Relaxed crystal structures

V4GaC3 (P63/mmc), relaxed in LDA:
{"group": "P6_3/mmc", "cell": {"a": 2.876, "c": 22.117}, "sites": [["V", "4e", 0, 0, 0.1561], ["V", "4f", "1/3", "2/3", 0.0551], ["Ga", "2c", "1/3", "2/3", 0.25], ["C", "2a", 0, 0, 0], ["C", "4f", "1/3", "2/3", 0.6088]]}
